Relaxed structures from a DFT study of CH3C(C)CH2 adsorbed on W(110)

They can include metastable forms and reference structures, such as a clean host or a free molecule. Learned potentials proposed many of the starting structures, and made any amorphous part.

A slab (C4H5W64), relaxed in rev-vdW-DF2 with the first 32 atoms held:
73
Lattice="10.9878 0 0 -3.6626 10.3594 0 0 0 25" pbc="T T F"
W 0 0 6
W 2.747 0 6
W 5.494 0 6
W 8.241 0 6
W -0.916 2.59 6
W 1.831 2.59 6
W 4.578 2.59 6
W 7.325 2.59 6
W -1.831 5.18 6
W 0.916 5.18 6
W 3.663 5.18 6
W 6.41 5.18 6
W -2.747 7.769 6
W 0 7.769 6
W 2.747 7.769 6
W 5.494 7.769 6
W 0.916 1.295 8.243
W 3.663 1.295 8.243
W 6.41 1.295 8.243
W 9.156 1.295 8.243
W 0 3.885 8.243
W 2.747 3.885 8.243
W 5.494 3.885 8.243
W 8.241 3.885 8.243
W -0.916 6.475 8.243
W 1.831 6.475 8.243
W 4.578 6.475 8.243
W 7.325 6.475 8.243
W -1.831 9.064 8.243
W 0.916 9.064 8.243
W 3.663 9.064 8.243
W 6.41 9.064 8.243
W 5.49 0 10.486
W 8.24 0.001 10.478
W 10.982 0.003 10.492
W -0.916 2.59 10.486
W 1.831 2.592 10.492
W 4.562 2.578 10.474
W 7.319 2.587 10.49
W 0.913 5.18 10.485
W 3.661 5.172 10.497
W 6.404 5.171 10.499
W 9.144 5.188 10.501
W -2.742 7.783 10.466
W -0.001 7.767 10.489
W 2.746 7.765 10.487
W 5.502 7.767 10.494
W -0.919 10.357 10.496
W 6.413 1.286 12.644
W -0.915 6.473 12.65
W -1.832 9.061 12.638
W 3.642 9.087 12.649
W 0.914 1.298 12.663
W 3.66 1.315 12.652
W 9.158 1.274 12.663
W 8.291 3.813 12.719
W -0.005 3.884 12.659
W 2.759 3.895 12.661
W 5.499 3.893 12.711
W 1.819 6.482 12.661
W 4.516 6.543 12.692
W 7.303 6.48 12.723
W 0.906 9.074 12.657
W 6.396 9.094 12.655
C 6.938 4.719 14.03
C 5.972 6.863 14.606
H 4.911 6.412 14.683
C 6.987 5.856 14.891
H 5.993 7.786 15.201
H 8.9 5.458 15.8
C 7.989 6.04 15.996
H 8.261 7.099 16.121
H 7.555 5.688 16.948

A slab (C4H5W64), relaxed in rev-vdW-DF2 with the first 32 atoms held:
73
Lattice="10.9878 0 0 -3.6626 10.3594 0 0 0 25" pbc="T T F"
W 0 0 6
W 2.747 0 6
W 5.494 0 6
W 8.241 0 6
W -0.916 2.59 6
W 1.831 2.59 6
W 4.578 2.59 6
W 7.325 2.59 6
W -1.831 5.18 6
W 0.916 5.18 6
W 3.663 5.18 6
W 6.41 5.18 6
W -2.747 7.769 6
W 0 7.769 6
W 2.747 7.769 6
W 5.494 7.769 6
W 0.916 1.295 8.243
W 3.663 1.295 8.243
W 6.41 1.295 8.243
W 9.156 1.295 8.243
W 0 3.885 8.243
W 2.747 3.885 8.243
W 5.494 3.885 8.243
W 8.241 3.885 8.243
W -0.916 6.475 8.243
W 1.831 6.475 8.243
W 4.578 6.475 8.243
W 7.325 6.475 8.243
W -1.831 9.064 8.243
W 0.916 9.064 8.243
W 3.663 9.064 8.243
W 6.41 9.064 8.243
W 5.489 0 10.485
W 8.243 0.001 10.494
W 1.827 2.575 10.473
W 4.577 2.592 10.493
W 7.323 2.592 10.491
W 10.068 2.575 10.477
W -1.822 5.178 10.502
W 0.917 5.164 10.486
W 3.66 5.19 10.503
W 6.406 5.188 10.503
W -2.742 7.763 10.495
W -0.005 7.768 10.491
W 2.771 7.787 10.469
W 5.512 7.771 10.473
W -3.659 10.352 10.495
W -0.916 10.355 10.485
W 0.937 1.316 12.649
W 9.173 1.297 12.649
W 6.402 9.037 12.647
W 3.659 9.054 12.635
W 3.677 1.276 12.666
W 6.417 1.296 12.661
W 2.799 3.838 12.671
W 5.549 3.847 12.678
W 0.039 3.902 12.688
W 8.245 3.886 12.657
W 4.552 6.447 12.745
W -0.948 6.501 12.695
W 1.748 6.525 12.671
W 7.328 6.459 12.676
W -1.83 9.063 12.666
W 0.905 9.079 12.657
C 3.11 5.481 14.005
C 0.625 5.491 14.465
H 0.526 4.346 14.635
C 2.006 5.976 14.8
H -0.156 5.973 15.087
H 3.105 7.496 15.848
C 2.191 6.9 15.974
H 1.333 7.579 16.096
H 2.292 6.31 16.901

A slab (C4H5W64), relaxed in rev-vdW-DF2 with the first 32 atoms held:
73
Lattice="10.9878 0 0 -3.6626 10.3594 0 0 0 25" pbc="T T F"
W 0 0 6
W 2.747 0 6
W 5.494 0 6
W 8.241 0 6
W -0.916 2.59 6
W 1.831 2.59 6
W 4.578 2.59 6
W 7.325 2.59 6
W -1.831 5.18 6
W 0.916 5.18 6
W 3.663 5.18 6
W 6.41 5.18 6
W -2.747 7.769 6
W 0 7.769 6
W 2.747 7.769 6
W 5.494 7.769 6
W 0.916 1.295 8.243
W 3.663 1.295 8.243
W 6.41 1.295 8.243
W 9.156 1.295 8.243
W 0 3.885 8.243
W 2.747 3.885 8.243
W 5.494 3.885 8.243
W 8.241 3.885 8.243
W -0.916 6.475 8.243
W 1.831 6.475 8.243
W 4.578 6.475 8.243
W 7.325 6.475 8.243
W -1.831 9.064 8.243
W 0.916 9.064 8.243
W 3.663 9.064 8.243
W 6.41 9.064 8.243
W 2.74 0.008 10.481
W 5.492 0.001 10.496
W 10.985 -0.001 10.482
W 1.829 2.593 10.478
W 4.575 2.594 10.491
W 7.307 2.576 10.467
W 10.058 2.582 10.487
W 0.905 5.195 10.499
W 3.656 5.188 10.494
W 6.415 5.17 10.507
W 9.149 5.172 10.486
W -2.74 7.763 10.497
W 0.012 7.79 10.469
W 2.755 7.768 10.49
W 5.5 7.763 10.492
W 4.579 10.354 10.494
W 6.418 1.316 12.65
W 9.159 1.291 12.647
W 0.91 9.101 12.626
W 0.919 1.284 12.65
W 3.656 1.311 12.659
W 0.012 3.841 12.65
W 2.729 3.879 12.654
W 5.506 3.888 12.666
W 8.255 3.91 12.741
W 1.805 6.432 12.718
W 4.564 6.464 12.664
W 7.277 6.515 12.676
W -0.901 6.557 12.719
W -1.841 9.089 12.658
W 3.658 9.064 12.653
W 6.409 9.06 12.659
C -1.37 4.819 14.028
C 0.35 6.502 14.688
H 1.229 5.79 14.762
C -0.968 5.876 14.898
H 0.51 7.397 15.298
H 8.07 6.194 15.771
C -1.86 6.398 15.996
H -1.726 7.479 16.148
H -1.614 5.888 16.943
